Relaxed structures from a DFT study of HNMe2 adsorbed on fluorinated monoclinic HfO2(001), with 7.6 bridging F per nm²

They can include metastable forms and reference structures, such as a clean host or a free molecule. Learned potentials proposed many of the starting structures, and made any amorphous part.

A slab (C2F16H7Hf32NO56), relaxed in r2SCAN+rVV10 with the first 28 atoms held:
114
Lattice="10.179 0 0 0 10.3684 0 0 0 31" pbc="T T F"
F 4.031 1.17 5
F 9.121 1.17 5
F 4.032 6.354 5
F 9.121 6.354 5
O 4.256 3.743 5.235
O 9.346 3.743 5.235
O 4.256 8.927 5.235
O 9.346 8.927 5.235
F 1.398 0.967 5.609
F 6.487 0.967 5.609
F 1.398 6.151 5.609
F 6.488 6.151 5.609
Hf 3.034 4.912 6.149
Hf 8.123 4.912 6.149
Hf 3.034 10.096 6.149
Hf 8.123 10.096 6.149
Hf 0.001 2.387 6.374
Hf 5.09 2.387 6.374
Hf 0.001 7.572 6.374
Hf 5.09 7.572 6.374
O 1.676 3.53 6.748
O 6.765 3.53 6.748
O 1.676 8.714 6.748
O 6.765 8.714 6.748
O 3.606 1.24 7.465
O 8.695 1.24 7.466
O 3.606 6.424 7.466
O 8.695 6.424 7.465
O 4.037 3.888 7.768
O 9.128 3.889 7.767
O 4.034 9.074 7.776
O 9.13 9.074 7.77
O 0.854 1.596 8.266
O 5.939 1.601 8.268
O 0.852 6.784 8.262
O 5.942 6.784 8.263
Hf 2.462 2.774 8.666
Hf 7.551 2.771 8.661
Hf 2.455 7.963 8.671
Hf 7.551 7.958 8.663
Hf 4.706 0.227 9.116
Hf 9.809 0.221 9.12
Hf 4.705 5.412 9.11
Hf 9.795 5.41 9.108
O 1.268 4.217 9.447
O 6.357 4.217 9.444
O 6.366 9.412 9.438
O 1.278 9.403 9.469
O 3.138 1.324 10.064
O 8.233 1.323 10.057
O 3.137 6.513 10.056
O 8.229 6.507 10.05
O 3.614 3.841 10.342
O 8.701 3.845 10.336
O 8.713 9.027 10.343
O 3.621 9.038 10.363
O 0.4 6.141 10.944
O 5.477 6.129 10.947
O 0.396 0.945 10.968
O 5.479 0.94 10.966
Hf 2.052 4.944 11.281
Hf 7.133 4.943 11.275
Hf 2.073 10.143 11.328
Hf 7.14 10.122 11.279
Hf 4.278 2.389 11.746
Hf 9.373 2.397 11.725
Hf 4.292 7.59 11.738
Hf 9.402 7.588 11.729
O 0.803 3.573 12.116
O 5.908 3.556 12.122
O 0.841 8.746 12.136
O 5.95 8.699 12.084
O 7.779 1.283 12.643
O 2.705 6.476 12.639
O 7.824 6.461 12.627
O 2.697 1.312 12.663
O 3.148 3.944 12.912
O 8.244 3.933 12.913
O 8.264 9.121 12.923
O 3.184 9.137 12.98
O 5.089 6.799 13.631
O 5.036 1.687 13.684
O 10.104 1.682 13.662
O 10.165 6.843 13.662
Hf 1.643 2.769 13.997
Hf 6.751 2.774 13.991
Hf 6.781 7.912 13.977
Hf 1.679 7.97 14.021
Hf 3.714 5.448 14.24
Hf 8.823 5.437 14.247
Hf 8.784 0.261 14.258
Hf 3.723 0.301 14.424
F 5.381 9.284 14.657
F 0.295 4.232 14.781
F 5.391 4.242 14.755
F 0.261 9.411 14.761
O 2.329 1.405 15.199
O 7.509 1.39 15.19
O 2.509 6.613 15.184
O 7.593 6.582 15.18
F 2.762 3.968 15.38
F 7.843 3.954 15.38
F 7.804 9.157 15.393
F 2.685 9.158 15.451
H 5.805 0.633 16.203
H 4.787 2.768 16.417
N 4.818 0.656 16.477
H 4.847 8.981 17.012
C 4.571 1.962 17.114
H 3.518 2.033 17.381
C 4.606 9.942 17.459
H 3.559 9.935 17.758
H 5.193 2.078 18.006
H 5.233 10.1 18.341
